Relaxed point defects in CdGa4S7 (C2)

Each is one defect in a periodic cell, named by the atoms that it adds and removes. Nearby atoms may have rearranged, and its site needn't be the most stable one. Unless it was free, the lattice is the bulk crystal's, which may come from another functional.

P in place of one S atom (Cd4Ga16PS27, charge -1), relaxed in r2SCAN:
48
Lattice="0.9962 5.3279 -8.1515 0.9962 -5.3279 -8.1515 -12.2798 0 -0.3245" pbc="T T T"
S -1.634 0.036 -15.208
S -5.328 0.151 -14.326
Ga -7.189 1.283 -13.659
Ga -1.004 -1.357 -13.47
S -8.869 -0.189 -13.199
Cd -10.741 1.351 -12.538
Cd -4.692 -1.343 -12.382
S -6.601 -2.85 -11.788
S -6.594 2.523 -11.819
S -0.427 -0.147 -11.62
Ga -8.247 -1.298 -11.247
Ga -2.136 1.294 -11.143
S -10.117 -2.504 -10.636
S -10.139 2.851 -10.607
S -3.97 0.151 -10.457
P -7.493 0.145 -9.646
S -1.512 -2.634 -9.419
S -1.534 2.697 -9.406
Ga -9.525 -3.957 -8.981
Ga -9.418 1.282 -9.023
Ga -3.393 -1.329 -8.801
Ga -3.397 4.025 -8.806
S -5.154 2.76 -8.319
S 0.987 -5.235 -8.171
S -5.112 -2.583 -8.214
S 0.999 0.109 -8.181
Ga -6.916 -1.25 -7.924
Ga -6.946 3.997 -7.815
Ga -0.761 -3.971 -7.664
Ga -0.747 1.353 -7.664
S -8.767 -2.652 -7.234
S -8.803 2.701 -7.218
S -2.622 0.034 -7.064
S -6.299 0.172 -6.178
S -0.169 -2.5 -6.01
S -0.168 2.832 -6.009
Ga -8.133 1.304 -5.505
Ga -2.011 -1.366 -5.331
S -9.843 -0.167 -5.043
S -3.708 2.522 -4.854
S -3.709 -2.82 -4.84
Cd -11.758 1.336 -4.403
Cd -5.662 -1.31 -4.269
S -1.443 -0.153 -3.477
Ga -9.299 -1.365 -3.171
Ga -3.141 1.303 -3.002
S -4.978 0.167 -2.31
S -8.661 0.019 -1.425

P in place of one S atom (Cd4Ga16PS27, charge +1), loosely relaxed in r2SCAN:
48
Lattice="0.9962 5.3279 -8.1515 0.9962 -5.3279 -8.1515 -12.2798 0 -0.3245" pbc="T T T"
S -1.493 -0.058 -15.238
S -5.276 0.244 -14.369
Ga -7.103 1.32 -13.581
Ga -1.152 -1.404 -13.406
S -8.823 -0.14 -13.169
Cd -10.767 1.365 -12.625
Cd -4.838 -1.16 -12.357
S -6.615 -2.8 -11.728
S -6.433 2.458 -11.714
S -0.401 -0.169 -11.641
Ga -8.311 -1.347 -11.277
Ga -2.075 1.325 -11.194
S -10.02 2.835 -10.677
S -10.088 -2.49 -10.492
S -3.963 0.269 -10.503
S -7.667 0.082 -9.559
S -1.547 -2.622 -9.49
S -1.428 2.748 -9.443
Ga -3.45 -1.338 -8.961
Ga -9.518 1.397 -8.938
Ga -9.337 -3.857 -8.829
Ga -3.352 4.005 -8.842
S -11.191 -5.22 -8.629
S -5.203 -2.569 -8.394
S -5.11 2.754 -8.325
S 0.994 0.123 -8.167
Ga -0.736 -3.973 -7.77
Ga -6.887 -1.235 -7.811
Ga -0.857 1.253 -7.761
Ga -6.87 4.01 -7.78
S -2.745 0.006 -7.257
S -8.781 2.727 -7.187
S -8.749 -2.536 -7.085
S -6.327 0.233 -6.158
S -0.096 -2.513 -6.148
Ga -1.937 -1.317 -5.57
S -0.596 2.125 -5.516
Ga -8.201 1.325 -5.426
S -3.578 -2.737 -4.884
S -9.856 -0.154 -4.87
S -3.978 2.657 -4.914
Cd -5.589 -1.312 -4.318
P -1.353 0.553 -4.24
Ga -9.092 -1.401 -3.137
Cd -11.686 0.432 -3.103
Ga -3.236 1.443 -3.141
S -4.904 0.145 -2.357
S -8.57 0.033 -1.369

P in place of one S atom (Cd4Ga16PS27, charge +3), loosely relaxed in r2SCAN:
48
Lattice="0.9962 5.3279 -8.1515 0.9962 -5.3279 -8.1515 -12.2798 0 -0.3245" pbc="T T T"
S -2.117 0.144 -14.993
S -5.306 0.109 -14.31
Ga -7.108 1.315 -13.719
Ga -1.244 -1.279 -13.423
S -8.887 -0.077 -13.279
Cd -4.685 -1.305 -12.277
Cd 1.483 1.386 -12.203
S -6.532 2.463 -11.85
S -6.671 -2.767 -11.702
S -0.429 -0.185 -11.563
Ga -8.29 -1.179 -11.392
Ga -2.151 1.216 -11.387
S -10.064 -2.463 -10.566
S -10.105 2.88 -10.636
S -3.885 0.25 -10.384
S -7.644 0.142 -9.602
S -1.426 -2.775 -9.356
Ga -8.613 -3.625 -9.296
S -1.454 3.05 -9.139
Ga -9.512 1.411 -8.961
Ga -3.255 -1.35 -8.823
Ga -3.584 4.124 -8.662
S -11.284 0.137 -8.439
S -5.19 2.653 -8.366
S -5.102 -2.497 -8.346
P 0.083 4.228 -8.036
Ga -6.763 -1.117 -7.825
Ga -0.798 1.302 -7.652
Ga -6.899 3.908 -7.73
Ga -1.132 -4.269 -7.575
S -8.631 -2.559 -7.324
S -8.828 2.734 -7.175
S -2.616 0.034 -7.045
S -0.15 -2.72 -6.161
S -0.273 3.137 -6.152
S -6.234 0.3 -6.132
Ga -8.129 1.338 -5.465
Ga -1.85 -1.395 -5.395
S -9.785 -0.205 -5.104
S -3.664 -2.662 -4.815
S -3.776 2.477 -4.813
Cd -11.578 1.28 -4.272
Cd -5.685 -1.236 -4.196
S -1.338 -0.084 -3.557
Ga -9.233 -1.445 -3.257
Ga -3.131 1.273 -2.984
S -4.983 0.208 -2.26
S -8.449 -0.141 -1.491

P in place of one S atom (Cd4Ga16PS27, atomic moments summing to 0.5 μB), loosely relaxed in r2SCAN:
48
Lattice="0.9962 5.3279 -8.1515 0.9962 -5.3279 -8.1515 -12.2798 0 -0.3245" pbc="T T T"
S -1.626 0.03 -15.205
S -5.318 0.186 -14.329
Ga -7.178 1.317 -13.682
Ga -0.999 -1.359 -13.461
S -8.886 -0.145 -13.287
Cd -10.778 1.356 -12.543
Cd -4.638 -1.335 -12.415
S -6.569 -2.839 -11.815
S -6.653 2.427 -11.729
S -0.437 -0.152 -11.601
Ga -8.245 -1.336 -11.435
Ga -2.145 1.296 -11.143
S -10.085 -2.459 -10.656
S -10.19 2.903 -10.629
S -3.98 0.141 -10.454
P -7.74 0.005 -9.595
S -1.485 -2.642 -9.431
S -1.531 2.69 -9.403
Ga -9.494 -3.924 -8.996
Ga -9.545 1.425 -8.995
Ga -3.338 -1.33 -8.813
Ga -3.39 4.011 -8.794
S -11.257 -5.202 -8.51
S -11.271 0.108 -8.469
S -5.069 -2.606 -8.274
S -5.166 2.751 -8.304
Ga -6.797 -1.279 -7.847
Ga -6.925 4.029 -7.814
Ga -0.754 -3.974 -7.665
Ga -0.757 1.359 -7.651
S -8.727 -2.579 -7.262
S -8.78 2.715 -7.2
S -2.622 0.033 -7.065
S -6.272 0.134 -6.117
S -0.171 -2.495 -6.018
S -0.156 2.841 -6.008
Ga -8.127 1.279 -5.51
Ga -2.016 -1.369 -5.328
S -9.841 -0.17 -5.033
S -3.693 2.5 -4.863
S -3.719 -2.831 -4.847
Cd -11.773 1.335 -4.402
Cd -5.682 -1.387 -4.178
S -1.442 -0.164 -3.471
Ga -9.308 -1.354 -3.154
Ga -3.142 1.288 -3
S -4.984 0.155 -2.294
S -8.643 0.035 -1.432

P in place of one S atom (Cd4Ga16PS27, charge +2, atomic moments summing to 0.5 μB), loosely relaxed in r2SCAN:
48
Lattice="0.9962 5.3279 -8.1515 0.9962 -5.3279 -8.1515 -12.2798 0 -0.3245" pbc="T T T"
S -1.787 -0.034 -15.128
S -5.286 0.154 -14.338
Ga -7.13 1.297 -13.686
Ga -1.009 -1.391 -13.412
S -8.848 -0.132 -13.192
Cd -4.61 -1.348 -12.404
Cd -10.777 1.298 -12.428
S -6.562 -2.812 -11.757
S -6.559 2.5 -11.828
S -0.432 -0.201 -11.547
Ga -8.196 -1.281 -11.324
Ga -2.119 1.246 -11.076
S -10.069 -2.371 -10.637
S -10.111 2.879 -10.571
S -4.034 0.209 -10.46
S -7.615 0.098 -9.568
S -1.53 2.674 -9.364
Ga -9.356 -3.971 -9.19
S -1.632 -2.471 -9.24
Ga -9.5 1.359 -8.928
Ga -3.554 -1.206 -8.752
Ga -3.436 3.946 -8.773
S -11.259 0.07 -8.46
S -5.179 2.673 -8.308
S -5.209 -2.57 -8.243
Ga -6.997 -1.311 -7.829
Ga -6.896 3.984 -7.798
Ga -1.017 -4.093 -7.713
Ga -0.722 1.339 -7.643
S -8.867 -2.711 -7.293
S -8.796 2.732 -7.195
S -2.619 0.046 -6.94
S -6.337 0.167 -6.2
S -0.083 -2.721 -6.098
S -0.142 2.917 -6.074
Ga -2.045 -1.76 -5.74
Ga -8.138 1.326 -5.476
S -9.845 -0.163 -5.052
S -3.705 -2.812 -4.762
S -3.64 2.424 -4.759
Cd -11.59 1.535 -4.491
Cd -5.66 -1.237 -4.236
Ga -9.242 -1.378 -3.205
S -1.11 0.186 -2.799
Ga -3.146 1.439 -2.774
S -4.92 0.149 -2.25
S -8.556 -0.01 -1.475
P -0.302 0.173 -0.846
